Relaxed structures: Fm-3m Al(100) on Fm-3m RbI(110)

19 cells of Al(100) on 4 of RbI(110), with [012] along [1-1-2]; the film is strained by +1.3% and −0.6% in the plane and −0.2% along its normal. The learned potential PET-MAD placed the film on the substrate, for up to three pairs of terminations. DFT then relaxed up to 6 Å on each side of the interface, with the rest of the substrate held and the rest of the film rigid, and the same atoms of each slab alone.

The interface (Al114I28Rb28), relaxed in r2SCAN+rVV10:
170
Lattice="5.1726 7.3152 0 -15.5178 7.3152 0 0 0 43.2" pbc="T T F"
Rb 0.002 0 7.249
I -5.172 3.662 7.174
I 0.001 3.662 7.174
Rb -10.344 7.315 7.249
Rb -5.171 7.315 7.249
Rb 0.002 7.315 7.249
I -10.344 10.977 7.174
I -5.172 10.977 7.174
Rb -7.756 3.661 9.699
Rb -2.583 3.661 9.699
Rb 2.589 3.661 9.699
I -12.933 7.319 9.689
I -7.76 7.319 9.689
I -2.588 7.319 9.689
I 2.585 7.319 9.689
Rb -7.756 10.976 9.699
Rb 0 0 12.32
I -5.173 3.658 12.32
I 0 3.658 12.32
Rb -10.345 7.315 12.32
Rb -5.173 7.315 12.32
Rb 0 7.315 12.32
I -10.345 10.973 12.32
I -5.173 10.973 12.32
Rb -7.759 3.658 14.907
Rb -2.586 3.658 14.907
Rb 2.586 3.658 14.907
I -12.931 7.315 14.907
I -7.759 7.315 14.907
I -2.586 7.315 14.907
I 2.586 7.315 14.907
Rb -7.759 10.973 14.907
Rb 0 0 17.493
I -5.173 3.658 17.493
I 0 3.658 17.493
Rb -10.345 7.315 17.493
Rb -5.173 7.315 17.493
Rb 0 7.315 17.493
I -10.345 10.973 17.493
I -5.173 10.973 17.493
Rb -2.585 3.662 20.05
I -2.593 7.322 20.028
I 2.586 7.312 20.049
Rb -7.749 3.664 20.051
Rb 2.547 3.659 20.111
I -12.944 7.315 20.093
I -7.744 7.329 20.057
Rb -7.729 10.978 20.127
I -5.164 3.657 22.496
Rb -0.024 7.394 22.519
Rb -10.308 7.34 22.556
Rb -5.138 7.252 22.554
Rb 5.119 7.306 22.586
I -10.368 10.959 22.572
I -0.107 3.729 22.681
I -5.044 10.967 22.696
Al -4.502 11.054 25.835
Al -0.672 4.124 25.851
Al -10.751 9.887 25.946
Al -1.511 1.421 26.009
Al -4.222 2.188 25.984
Al 2.069 3.348 25.991
Al -3.388 4.898 25.974
Al -6.123 5.667 26.013
Al 2.862 6.049 25.989
Al -8.838 6.432 26.018
Al -11.576 7.204 26.042
Al -2.589 7.59 25.992
Al -14.288 7.982 26.04
Al -8.031 9.123 25.985
Al -1.785 10.28 25.97
Al -7.239 11.838 25.993
Al -9.933 12.617 26.005
Al 0.14 6.817 26.067
Al -5.317 8.349 26.057
Al 0.262 2.412 27.961
Al -2.447 3.169 27.965
Al -5.171 3.926 27.961
Al -7.9 4.69 27.972
Al 1.094 5.074 27.972
Al -10.607 5.454 27.967
Al -1.631 5.839 27.977
Al -4.347 6.622 27.995
Al 4.627 7.017 28
Al -7.083 7.397 28.002
Al 1.906 7.785 27.999
Al -9.803 8.168 27.991
Al -0.829 8.557 27.99
Al -12.522 8.947 27.999
Al -3.545 9.338 27.969
Al -6.264 10.107 27.962
Al -8.987 10.854 27.969
Al -11.701 11.633 27.972
Al -8.164 13.553 28.006
Al -1.496 1.434 29.988
Al -4.215 2.204 29.981
Al 2.04 3.357 29.986
Al -0.682 4.125 29.975
Al -3.404 4.889 29.986
Al -6.131 5.659 29.982
Al 2.855 6.043 29.987
Al -8.852 6.433 29.988
Al 0.133 6.819 29.985
Al -11.564 7.197 29.987
Al -2.587 7.591 29.982
Al -14.296 7.984 29.986
Al -5.307 8.36 29.984
Al -8.027 9.136 29.986
Al -10.751 9.902 29.983
Al -1.769 10.288 29.985
Al -4.493 11.052 29.975
Al -7.214 11.819 29.985
Al -9.939 12.593 29.985
Al 0.272 2.392 31.96
Al -2.45 3.162 31.96
Al -5.173 3.932 31.96
Al -7.895 4.702 31.96
Al 1.089 5.087 31.96
Al -10.618 5.472 31.96
Al -1.634 5.857 31.96
Al -4.356 6.627 31.96
Al 4.628 7.012 31.96
Al -7.079 7.397 31.96
Al 1.905 7.782 31.96
Al -9.801 8.167 31.96
Al -0.817 8.552 31.96
Al -12.523 8.937 31.96
Al -3.539 9.322 31.96
Al -6.262 10.092 31.96
Al -8.984 10.862 31.96
Al -11.707 11.632 31.96
Al -8.168 13.557 31.96
Al -1.499 1.428 33.968
Al -4.221 2.198 33.968
Al 2.04 3.353 33.968
Al -0.682 4.123 33.968
Al -3.404 4.894 33.968
Al -6.127 5.663 33.968
Al 2.857 6.049 33.968
Al -8.849 6.434 33.968
Al 0.135 6.819 33.968
Al -11.572 7.203 33.968
Al -2.588 7.588 33.968
Al -14.294 7.973 33.968
Al -5.31 8.359 33.968
Al -8.033 9.129 33.968
Al -10.755 9.899 33.968
Al -1.771 10.284 33.968
Al -4.493 11.054 33.968
Al -7.216 11.824 33.968
Al -9.938 12.594 33.968
Al 0.272 2.389 35.993
Al -2.451 3.159 35.993
Al -5.173 3.929 35.993
Al -7.896 4.699 35.993
Al 1.088 5.084 35.993
Al -10.618 5.469 35.993
Al -1.634 5.854 35.993
Al -4.356 6.624 35.993
Al 4.628 7.009 35.993
Al -7.079 7.394 35.993
Al 1.905 7.779 35.993
Al -9.801 8.164 35.993
Al -0.817 8.549 35.993
Al -12.524 8.934 35.993
Al -3.54 9.319 35.993
Al -6.262 10.089 35.993
Al -8.985 10.859 35.993
Al -11.707 11.629 35.993
Al -8.168 13.554 35.993

The strained slab of Fm-3m Al(100) alone (Al114), relaxed in r2SCAN+rVV10:
114
Lattice="5.1726 7.3152 0 -15.5178 7.3152 0 0 0 24" pbc="T T F"
Al -1.498 1.433 7.045
Al -4.22 2.203 7.045
Al 2.042 3.358 7.045
Al -0.681 4.128 7.045
Al -3.403 4.898 7.045
Al -6.126 5.668 7.045
Al 2.858 6.053 7.045
Al -8.848 6.438 7.045
Al 0.136 6.823 7.045
Al -11.571 7.208 7.045
Al -2.587 7.593 7.045
Al -14.293 7.978 7.045
Al -5.309 8.363 7.045
Al -8.031 9.133 7.045
Al -10.754 9.903 7.045
Al -1.77 10.288 7.045
Al -4.492 11.058 7.045
Al -7.215 11.828 7.045
Al -9.937 12.598 7.045
Al 0.272 2.395 9.036
Al -2.45 3.166 9.036
Al -5.173 3.936 9.036
Al -7.895 4.705 9.036
Al 1.089 5.09 9.036
Al -10.618 5.475 9.036
Al -1.634 5.861 9.036
Al -4.356 6.63 9.036
Al 4.628 7.016 9.036
Al -7.079 7.401 9.036
Al 1.905 7.786 9.036
Al -9.801 8.171 9.036
Al -0.817 8.556 9.036
Al -12.523 8.941 9.036
Al -3.54 9.326 9.036
Al -6.262 10.096 9.036
Al -8.984 10.866 9.036
Al -11.707 11.636 9.036
Al -8.168 13.561 9.036
Al -1.498 1.433 11.035
Al -4.22 2.203 11.035
Al 2.042 3.358 11.035
Al -0.681 4.128 11.035
Al -3.403 4.898 11.035
Al -6.126 5.668 11.035
Al 2.858 6.053 11.035
Al -8.848 6.438 11.035
Al 0.136 6.823 11.035
Al -11.571 7.208 11.035
Al -2.587 7.593 11.035
Al -14.293 7.978 11.035
Al -5.309 8.363 11.035
Al -8.031 9.133 11.035
Al -10.754 9.903 11.035
Al -1.77 10.288 11.035
Al -4.492 11.058 11.035
Al -7.215 11.828 11.035
Al -9.937 12.598 11.035
Al 0.272 2.396 13.008
Al -2.451 3.166 13.008
Al -5.173 3.936 13.008
Al -7.895 4.706 13.008
Al 1.089 5.091 13.008
Al -10.618 5.476 13.008
Al -1.634 5.861 13.008
Al -4.356 6.631 13.008
Al 4.628 7.016 13.008
Al -7.079 7.401 13.008
Al 1.905 7.786 13.008
Al -9.801 8.171 13.008
Al -0.817 8.556 13.008
Al -12.523 8.941 13.008
Al -3.54 9.326 13.008
Al -6.262 10.096 13.008
Al -8.984 10.866 13.008
Al -11.707 11.636 13.008
Al -8.168 13.561 13.008
Al -1.499 1.433 15.016
Al -4.221 2.203 15.016
Al 2.04 3.358 15.016
Al -0.682 4.128 15.016
Al -3.404 4.898 15.016
Al -6.127 5.668 15.016
Al 2.857 6.053 15.016
Al -8.849 6.438 15.016
Al 0.135 6.823 15.016
Al -11.572 7.208 15.016
Al -2.588 7.593 15.016
Al -14.294 7.978 15.016
Al -5.31 8.363 15.016
Al -8.033 9.133 15.016
Al -10.755 9.903 15.016
Al -1.771 10.288 15.016
Al -4.493 11.058 15.016
Al -7.216 11.828 15.016
Al -9.938 12.598 15.016
Al 0.272 2.393 17.041
Al -2.451 3.163 17.041
Al -5.173 3.933 17.041
Al -7.896 4.703 17.041
Al 1.088 5.088 17.041
Al -10.618 5.473 17.041
Al -1.634 5.858 17.041
Al -4.357 6.628 17.041
Al 4.627 7.013 17.041
Al -7.079 7.398 17.041
Al 1.905 7.783 17.041
Al -9.801 8.168 17.041
Al -0.817 8.553 17.041
Al -12.524 8.938 17.041
Al -3.54 9.323 17.041
Al -6.262 10.094 17.041
Al -8.985 10.864 17.041
Al -11.707 11.633 17.041
Al -8.168 13.559 17.041
